Computed properties of Na4ZnTe2Cl2 (I4/mmm)

Na4ZnTe2Cl2 was built from Na4MgTe2Cl2 (I4/mmm; itself a randomly generated crystal) by replacing Mg by Zn.

How was it computed?
We optimised the atoms and lattice with plane-wave PBE, keeping the symmetry. For comparison we relaxed it with the machine-learned potential SevenNet-l3i5.

Computing times, on virtual CPUs of a shared Intel Xeon (Granite Rapids) server
Method | k-points | One run
PBE | 6×6×6 | 19 s on 1 CPU
r2SCAN+SOC | 6×6×6 | 5.4 min on 2 CPUs
SevenNet-l3i5 | n/a | under 1 s on 1 CPU
One run is the wall time to compute the 9-atom cell from scratch, at fixed geometry with those k-points, plus any analysis of its bands, orbitals and charges, which differs between methods.

A machine-learned potential finds that this structure, once disturbed, distorts and gains at least 80 meV per atom. The density of states is a broadened average over interpolated bands, and can be 20% or more from the value at the Fermi level itself.

Where are the atoms?
data_Na4ZnTe2Cl2
_symmetry_space_group_name_H-M 'I4/mmm'
_symmetry_Int_Tables_number 139
_cell_length_a 5.678
_cell_length_b 5.678
_cell_length_c 15.896
_cell_angle_alpha 90
_cell_angle_beta 90
_cell_angle_gamma 90
loop_
_atom_site_label
_atom_site_fract_x
_atom_site_fract_y
_atom_site_fract_z
Na1 0 0 0.0911
Na2 0 0.5 0.25
Zn1 0 0 0.5
Cl1 0 0 0.2571
Te1 0 0.5 0

What does the calculation predict?
Property | PBE | SevenNet-l3i5
Formation energy (eV/atom) | −1.045 | −1.077
Volume per atom (Å³) | 28.47 | 27.70
Bulk modulus (GPa) | n/a | 19
Density of states at E_F (states/eV per atom) | 0.17 | n/a

It has no band gap in PBE, and the states at the Fermi level are mainly Te p.

What is known of its stability?
At 0 K, SevenNet-l3i5 finds it unstable, with imaginary vibration at the zone centre (down to 45i cm⁻¹).